Relaxed crystal structures

VO(NO3)2 (I4/mcm), relaxed in r2SCAN+U+rVV10:
{"group": "I4/mcm", "cell": {"a": 8.607, "c": 7.128}, "sites": [["V", "4c", 0, 0, 0], ["N", "8h", 0.2175, 0.7175, 0], ["O", "4a", 0, 0, 0.25], ["O", "8h", 0.1194, 0.6194, 0], ["O", "16k", 0.1357, 0.1904, 0]]}

VO(NO3)2 (P4/ncc), relaxed in r2SCAN+U+rVV10:
{"group": "P4/ncc", "origin": 1, "cell": {"a": 8.402, "c": 7.302}, "sites": [["V", "4c", 0, 0.5, 0.2196], ["O", "4c", 0, 0.5, 0.4437], ["N", "8f", 0.2129, 0.2129, 0.25], ["O", "8f", 0.1126, 0.1126, 0.25], ["O", "16g", 0.1442, 0.6909, 0.1915]]}

VO(NO3)2 (P-1), relaxed in r2SCAN+U+rVV10:
{"group": "P-1", "cell": {"a": 11.717, "b": 3.619, "c": 6.798, "alpha": 79.64, "beta": 72.91, "gamma": 89.17}, "sites": [["V", "2i", 0.0935, 0.2332, 0.0409], ["O", "2i", 0.9306, 0.2474, 0.0165], ["O", "2i", 0.093, 0.1543, 0.2736], ["O", "2i", 0.2584, 0.2634, 0.9029], ["O", "2i", 0.1707, 0.3593, 0.6563], ["N", "2i", 0.2677, 0.3256, 0.6926], ["O", "2i", 0.3653, 0.338, 0.5724], ["N", "2i", 0.5332, -0.0505, 0.8703], ["O", "2i", 0.6295, 0.0944, 0.7871], ["O", "2i", 0.4698, 0.7523, 0.8222]]}

VO(NO3)2 (P21/c), relaxed in r2SCAN+U+rVV10:
{"group": "P2_1/c", "cell": {"a": 10.218, "b": 4.766, "c": 10.82, "beta": 91}, "sites": [["V", "4e", 0.1012, 0.9658, 0.7919], ["O", "4e", 0.0302, 0.2196, 0.6918], ["O", "4e", 0.2101, 0.8131, 0.7185], ["O", "4e", 0.2015, 0.2727, 0.8841], ["O", "4e", 0.1434, 0.8986, 0.9751], ["N", "4e", 0.212, 0.126, 0.9845], ["O", "4e", 0.2766, 0.1915, 0.0715], ["N", "4e", 0.53, 0.4558, 0.0766], ["O", "4e", 0.5827, 0.2337, 0.0798], ["O", "4e", 0.5081, 0.632, 0.1507]]}

VO(NO3)2 (P1), relaxed in r2SCAN+U+rVV10:
{"group": "P1", "cell": {"a": 7.395, "b": 5.659, "c": 7.524, "alpha": 89.93, "beta": 120.75, "gamma": 89.9}, "sites": [["V", "1a", 0.15, 0, 0.075], ["V", "1a", 0.8209, 0.4955, 0.9182], ["O", "1a", -0.0098, 0.25, 0.0337], ["O", "1a", -0.017, 0.7522, 1.0002], ["O", "1a", 0.2843, 0.9799, 0.318], ["O", "1a", 0.6964, 0.5099, 0.0346], ["O", "1a", 0.3672, 0.1914, 0.0381], ["O", "1a", 0.3412, 0.818, -0.0026], ["N", "1a", 0.4428, 0.0048, 0.0017], ["O", "1a", 0.5881, 0.0046, -0.0254], ["O", "1a", 0.6071, 0.3001, 0.6662], ["O", "1a", 0.6194, 0.6749, 0.651], ["N", "1a", 0.5257, 0.4852, 0.5527], ["O", "1a", 0.3823, 0.4818, 0.3787], ["O", "1a", -0.0094, 0.0612, 0.6952], ["O", "1a", 0.9719, 0.4473, 0.6788], ["N", "1a", -0.0004, 0.2566, 0.6172], ["O", "1a", 0.0372, 0.2508, 0.4719], ["N", "1a", 1.1048, 0.8795, 0.5079], ["O", "1a", -0.0249, 0.7771, 0.3869]]}

VO(NO3)2 (P-1), relaxed in r2SCAN+U+rVV10:
{"group": "P-1", "cell": {"a": 6.388, "b": 6.451, "c": 21.508, "alpha": 89.22, "beta": 92.72, "gamma": 89.54}, "sites": [["V", "2i", 0.2492, 0.7491, -0.0012], ["V", "2i", 0.2544, 0.242, 0.0279], ["O", "2i", 0.7592, 0.7631, 0.0451], ["O", "2i", 0.2835, 0.5289, 0.0427], ["O", "2i", 0.9733, 0.2708, 0.0482], ["O", "2i", 0.2272, 0.9551, 0.0474], ["O", "2i", 0.5417, 0.2144, 0.0468], ["V", "2i", 0.2242, 0.1159, 0.2079], ["O", "2i", 0.2781, 0.2259, 0.1452], ["O", "2i", -0.0263, 0.2712, 0.2367], ["O", "2i", -0.0277, 0.9498, 0.1801], ["O", "2i", 0.28, 0.3744, 0.2612], ["O", "2i", 0.2764, 0.8173, 0.1801], ["N", "2i", 0.0834, 0.4118, 0.2651], ["N", "2i", 0.0801, 0.7851, 0.1688], ["O", "2i", 0.0117, 0.5559, 0.2906], ["O", "2i", 0.0071, 0.6264, 0.1518], ["O", "2i", 0.507, 0.0529, 0.2443], ["O", "2i", 0.2504, 0.9573, 0.2988], ["N", "2i", 0.4473, 0.9535, 0.2945], ["O", "2i", 0.5709, 0.8697, 0.3296], ["N", "2i", 0.4333, 0.4352, 0.412], ["N", "2i", 0.7034, 0.4315, 0.3908], ["O", "2i", 0.3395, 0.2902, 0.392], ["O", "2i", 0.8, 0.5748, 0.4098], ["O", "2i", 0.743, 0.285, 0.3604], ["O", "2i", 0.3889, 0.5804, 0.442], ["N", "2i", 0.0951, 0.1014, 0.497], ["O", "2i", 0.2688, 0.0444, 0.5103], ["O", "2i", 0.0179, 0.262, 0.4804]]}

VO(NO3)2 (P-1), relaxed in r2SCAN+U+rVV10:
{"group": "P-1", "cell": {"a": 6.415, "b": 6.521, "c": 19.435, "alpha": 88.64, "beta": 82.08, "gamma": 89.7}, "sites": [["V", "2i", 0.2538, 0.756, -0.0059], ["V", "2i", 0.2267, 0.2817, 0.0284], ["O", "2i", 0.753, 0.6846, 0.0521], ["O", "2i", 0.221, 0.5593, 0.0555], ["O", "2i", 0.9421, 0.262, 0.0589], ["O", "2i", 0.2265, 0.9828, 0.0331], ["O", "2i", 0.4978, 0.2631, 0.052], ["V", "2i", 0.3334, -0.1337, 0.2127], ["O", "2i", 0.2103, 0.1427, 0.2187], ["O", "2i", 0.0028, 0.2555, 0.3095], ["O", "2i", 0.0374, 0.825, 0.1858], ["O", "2i", 0.2228, 0.578, 0.2155], ["O", "2i", 0.4608, 0.8824, 0.1385], ["N", "2i", 0.1176, 0.1266, 0.2842], ["N", "2i", 0.045, 0.6286, 0.1955], ["O", "2i", -0.2362, 0.8395, 0.3185], ["O", "2i", -0.0906, 0.5132, 0.1879], ["O", "2i", 0.5697, 0.0196, 0.2548], ["O", "2i", 0.1653, 0.9608, 0.3133], ["N", "2i", 0.627, 0.8551, 0.2835], ["O", "2i", 0.5139, 0.7001, 0.2694], ["N", "2i", 0.3161, 0.6092, 0.4069], ["N", "2i", 0.5092, 0.406, 0.4067], ["O", "2i", 0.1635, 0.5613, 0.3832], ["O", "2i", 0.6601, 0.4568, 0.4309], ["O", "2i", 0.4566, 0.2534, 0.3817], ["O", "2i", 0.3736, 0.7638, 0.4296], ["N", "2i", 0.0953, 0.0886, 0.5121], ["O", "2i", 0.2142, 0.011, 0.5464], ["O", "2i", 0.0731, 0.2573, 0.4896]]}

VO(NO3)2 (P21/c), no spin, relaxed in r2SCAN+U+rVV10:
{"group": "P2_1/c", "cell": {"a": 12.458, "b": 5.349, "c": 7.811, "beta": 84.19}, "sites": [["V", "4e", 0.0793, 0.2275, 0.2729], ["O", "4e", 0.0266, 0.5354, 0.2866], ["O", "4e", 0.0914, 0.1569, 0.4677], ["O", "4e", 0.2352, 0.332, 0.2107], ["O", "4e", 0.1822, 0.9693, 0.1461], ["N", "4e", 0.2624, 0.1217, 0.1369], ["O", "4e", 0.3498, 0.0761, 0.0688], ["N", "4e", 0.5292, 0.4824, 0.0997], ["O", "4e", 0.6227, 0.436, 0.0801], ["O", "4e", 0.465, 0.51, 0.2214]]}

VO(NO3)2 (P21/c), relaxed in r2SCAN+U+rVV10:
{"group": "P2_1/c", "cell": {"a": 12.457, "b": 5.349, "c": 7.811, "beta": 84.2}, "sites": [["V", "4e", 0.0793, 0.2275, 0.2729], ["O", "4e", 0.0266, 0.5355, 0.2865], ["O", "4e", 0.0914, 0.157, 0.4677], ["O", "4e", 0.2352, 0.3321, 0.2107], ["O", "4e", 0.1822, 0.9694, 0.1461], ["N", "4e", 0.2624, 0.1218, 0.1369], ["O", "4e", 0.3498, 0.0762, 0.0688], ["N", "4e", 0.5292, 0.4824, 0.0997], ["O", "4e", 0.6227, 0.436, 0.0802], ["O", "4e", 0.465, 0.5102, 0.2213]]}

VO(NO3)2 (Pbca), no spin, relaxed in r2SCAN+U+rVV10:
{"group": "Pbca", "cell": {"a": 24.317, "b": 5.45, "c": 8.189}, "sites": [["V", "8c", 0.2905, 0.2426, 0.2018], ["O", "8c", 0.2634, 0.5358, 0.1565], ["O", "8c", 0.2957, 0.2355, 0.3946], ["O", "8c", 0.3689, 0.3411, 0.1479], ["O", "8c", 0.3437, 0.9688, 0.1278], ["N", "8c", 0.3832, 0.1219, 0.105], ["O", "8c", 0.4269, 0.0703, 0.0502], ["N", "8c", 0.5142, 0.4985, 0.1012], ["O", "8c", 0.5616, 0.4469, 0.1032], ["O", "8c", 0.4812, 0.5483, 0.2028]]}

VO(NO3)2 (P21/c), relaxed in r2SCAN+U+rVV10:
{"group": "P2_1/c", "cell": {"a": 24.955, "b": 5.379, "c": 7.693, "beta": 84.66}, "sites": [["V", "4e", 0.2129, 0.229, 0.5264], ["O", "4e", 0.1847, 0.5326, 0.5464], ["O", "4e", 0.2189, 0.1521, 0.7234], ["O", "4e", 0.2906, 0.3409, 0.4703], ["O", "4e", 0.2658, 0.9792, 0.3996], ["N", "4e", 0.3053, 0.1335, 0.3949], ["O", "4e", 0.3493, 0.0917, 0.329], ["V", "4e", 0.1339, 0.7692, 0.9796], ["O", "4e", 0.1615, 0.4651, 0.9603], ["O", "4e", 0.1279, 0.8479, 0.783], ["O", "4e", 0.0576, 0.6285, 0.0295], ["O", "4e", 0.0769, -0.0041, 0.1049], ["N", "4e", 0.0395, 0.8302, 0.1031], ["O", "4e", -0.0058, 0.8605, 0.162], ["N", "4e", 0.4417, 0.4683, 0.3543], ["O", "4e", 0.4876, 0.4118, 0.3255], ["O", "4e", 0.4118, 0.4895, 0.4828], ["N", "4e", 0.4103, 0.5333, 0.1577], ["O", "4e", 0.364, 0.5841, 0.1833], ["O", "4e", 0.4411, 0.5148, 0.0312]]}

VO(NO3)2 (C2/m), relaxed in r2SCAN+U+rVV10:
{"group": "C2/m", "cell": {"a": 13.851, "b": 5.659, "c": 7, "beta": 114.09}, "sites": [["V", "4i", 0.1857, 0, 0.0464], ["N", "4i", 0.1501, 0, 0.3657], ["N", "4i", 0.4471, 0, 0.3725], ["O", "4e", 0.25, 0.25, 0], ["O", "4i", 0.0705, 0, 0.8691], ["O", "4i", 0.1294, 0, 0.5149], ["O", "4i", 0.3632, 0, 0.3828], ["O", "4i", 0.4752, 0, 0.2345], ["O", "8j", 0.1626, 0.1877, 0.2745]]}
